Relaxed structures: Fdd2 Sr3As4(010) on F-43m AlAs(110)

2 cells of Sr3As4(010) on 4 of AlAs(110), with [10-1] along [1-10]; the film is strained by +3.4% and −1.3% in the plane and −0.7% along its normal. The learned potential PET-MAD placed the film on the substrate, for up to three pairs of terminations. DFT then relaxed up to 6 Å on each side of the interface, with the rest of the substrate held and the rest of the film rigid, and the same atoms of each slab alone.

The interface (36 Al, 76 As and 30 Sr atoms), relaxed in r2SCAN+rVV10:
142
Lattice="-8.0146 0 0 -4.0073 -11.3344 0 0 0 53.76" pbc="T T F"
As -10.022 -7.254 7.392
As -6.015 -7.254 7.392
As -6.015 -1.587 7.392
As -2.008 -1.587 7.392
Al -8.018 -6.096 8.071
Al -4.011 -6.096 8.071
Al -8.018 -0.429 8.071
Al -4.011 -0.429 8.071
Al -10.018 -8.486 9.514
Al -6.01 -8.486 9.514
Al -6.01 -2.819 9.514
Al -2.003 -2.819 9.514
As -8.015 -9.909 9.627
As -4.008 -9.909 9.627
As -8.015 -4.242 9.627
As -4.008 -4.242 9.627
As -10.017 -7.112 11.59
As -6.01 -7.112 11.59
Al -8.013 -5.682 11.63
Al -4.006 -5.682 11.63
As -6.01 -1.445 11.59
As -2.003 -1.445 11.59
Al -8.013 -0.015 11.63
Al -4.006 -0.015 11.63
As -8.015 -9.918 13.613
As -4.007 -9.918 13.613
Al -10.018 -8.501 13.613
Al -6.011 -8.501 13.613
As -8.015 -4.25 13.613
As -4.007 -4.25 13.613
Al -6.011 -2.834 13.613
Al -2.004 -2.834 13.613
As -10.018 -7.084 15.616
As -6.011 -7.084 15.616
Al -8.015 -5.667 15.616
Al -4.007 -5.667 15.616
As -6.011 -1.417 15.616
As -2.004 -1.417 15.616
Al -4.007 0 15.616
Al 0 0 15.616
As -8.015 -9.918 17.62
As -4.007 -9.918 17.62
Al -10.018 -8.501 17.62
Al -6.011 -8.501 17.62
As -8.015 -4.25 17.62
As -4.007 -4.25 17.62
Al -6.011 -2.834 17.62
Al -2.004 -2.834 17.62
Al -8.02 -11.331 19.619
As -6.042 -7.09 19.589
Al -8.032 -5.663 19.632
Al -4.044 -5.678 19.608
As -1.988 -1.394 19.582
Al -7.978 -0.001 19.628
As -10.043 -7.081 19.657
As -5.993 -1.445 19.664
Al -2.031 -2.866 21.527
As -3.987 -9.922 21.634
As -8.043 -9.85 21.628
Al -5.961 -8.505 21.577
As -8.024 -4.248 21.648
As -4.048 -4.23 21.61
Al -10.041 -8.436 21.729
Al -6.076 -2.777 21.759
Al -4.251 -0.332 23.199
Al -3.819 -5.941 23.3
As -2.217 -1.517 23.48
As -5.826 -7.186 23.574
Al -7.785 -5.707 23.605
Al -0.255 -0.016 23.61
As -9.841 -7.165 23.871
As -6.236 -1.476 23.882
As -5.03 -10.408 25.794
Sr -7.407 -8.185 25.893
As -7.441 -4.857 25.926
Sr -1.182 -2.378 26.082
Sr -3.304 -8.117 26.899
As -3.24 -4.833 26.957
Sr -5.443 -2.545 26.987
As -9.191 -10.534 27.099
As -5.575 -5.812 27.196
As -7.477 -0.103 27.349
As -8.709 -8.615 28.646
As -2.798 -2.973 28.616
Sr -6.42 -10.86 28.71
Sr -8.516 -5.266 28.755
Sr -4.488 -5.178 30.12
Sr -10.452 -10.806 30.183
As -4.739 -8.585 30.22
As -6.775 -2.931 30.199
As -9.639 -5.791 31.626
As -3.628 -0.124 31.626
As -5.25 -10.529 31.703
Sr -7.485 -8.163 31.663
As -7.254 -4.862 31.703
Sr -1.474 -2.496 31.663
As -9.306 -10.356 33.067
Sr -3.525 -7.969 33.088
As -3.295 -4.689 33.067
Sr -5.529 -2.302 33.088
Sr -6.534 -10.797 34.646
Sr -8.537 -5.13 34.646
As -6.297 -7.511 34.664
As -8.3 -1.843 34.664
As -10.257 -7.688 36.034
As -4.246 -2.021 36.034
Sr -10.489 -10.987 36.07
As -4.627 -8.614 36.104
Sr -4.478 -5.32 36.07
As -6.63 -2.947 36.104
As -9.772 -5.752 37.515
As -3.761 -0.085 37.515
Sr -7.478 -8.013 37.565
Sr -1.467 -2.346 37.565
Sr -3.476 -8.019 39.053
As -5.764 -5.756 39.109
Sr -5.48 -2.352 39.053
As -7.767 -0.089 39.109
Sr -6.483 -10.996 40.549
As -8.637 -8.625 40.512
Sr -8.487 -5.329 40.549
As -2.626 -2.958 40.512
As -6.252 -7.696 40.589
As -8.256 -2.029 40.589
As -10.294 -7.511 41.936
As -4.284 -1.843 41.936
Sr -10.567 -10.803 41.971
Sr -4.556 -5.136 41.971
Sr -7.48 -7.995 43.515
Sr -1.469 -2.328 43.515
As -5.293 -10.388 43.573
As -7.296 -4.721 43.573
Sr -3.429 -8.133 44.836
Sr -5.432 -2.466 44.836
As -9.355 -10.499 44.886
As -3.344 -4.832 44.886
As -5.673 -5.737 45.172
As -7.677 -0.07 45.172
Sr -6.691 -11.097 46.284
Sr -8.695 -5.43 46.284
As -8.697 -8.62 46.372
As -2.686 -2.952 46.372

The strained slab of Fdd2 Sr3As4(010) alone (40 As and 30 Sr atoms), relaxed in r2SCAN+rVV10:
70
Lattice="-8.0146 0 0 -4.0073 -11.3344 0 0 0 33.6" pbc="T T F"
As -5.344 -10.456 6.525
As -7.348 -4.789 6.525
Sr -7.308 -7.992 6.617
Sr -1.297 -2.325 6.617
As -9.239 -10.441 7.657
As -3.229 -4.774 7.657
As -5.567 -5.718 7.932
As -7.571 -0.051 7.932
Sr -3.572 -8.217 8.035
Sr -5.576 -2.55 8.035
As -8.757 -8.58 9.307
As -2.747 -2.913 9.307
Sr -6.513 -10.877 9.408
Sr -8.517 -5.21 9.408
Sr -10.481 -10.801 10.851
Sr -4.471 -5.134 10.852
As -4.786 -8.572 10.958
As -6.79 -2.905 10.958
As -9.664 -5.785 12.337
As -3.653 -0.118 12.337
As -5.276 -10.523 12.414
Sr -7.51 -8.156 12.374
As -7.279 -4.856 12.414
Sr -1.499 -2.489 12.374
As -9.331 -10.35 13.777
Sr -3.55 -7.963 13.799
As -3.32 -4.683 13.777
Sr -5.554 -2.296 13.799
Sr -6.559 -10.79 15.357
As -6.322 -7.504 15.375
Sr -8.562 -5.123 15.357
As -8.325 -1.837 15.375
As -10.282 -7.681 16.745
As -4.271 -2.014 16.745
Sr -10.514 -10.981 16.781
As -4.652 -8.607 16.815
Sr -4.503 -5.313 16.781
As -6.655 -2.94 16.815
As -9.798 -5.746 18.226
As -3.787 -0.078 18.226
Sr -7.503 -8.007 18.276
Sr -1.492 -2.34 18.276
Sr -3.502 -8.012 19.764
As -5.789 -5.75 19.82
Sr -5.505 -2.345 19.764
As -7.792 -0.082 19.82
As -8.662 -8.618 21.223
As -2.651 -2.951 21.223
Sr -6.508 -10.99 21.26
As -6.277 -7.689 21.3
Sr -8.512 -5.323 21.26
As -8.281 -2.022 21.3
As -10.319 -7.504 22.646
As -4.309 -1.837 22.646
Sr -10.592 -10.797 22.682
Sr -4.581 -5.13 22.682
Sr -7.506 -7.988 24.226
Sr -1.495 -2.321 24.226
As -5.318 -10.381 24.284
As -7.322 -4.714 24.284
Sr -3.454 -8.126 25.547
Sr -5.457 -2.459 25.547
As -9.38 -10.493 25.597
As -3.369 -4.825 25.597
As -5.698 -5.73 25.883
As -7.702 -0.063 25.883
Sr -6.716 -11.091 26.995
Sr -8.72 -5.423 26.995
As -8.722 -8.613 27.083
As -2.711 -2.946 27.083
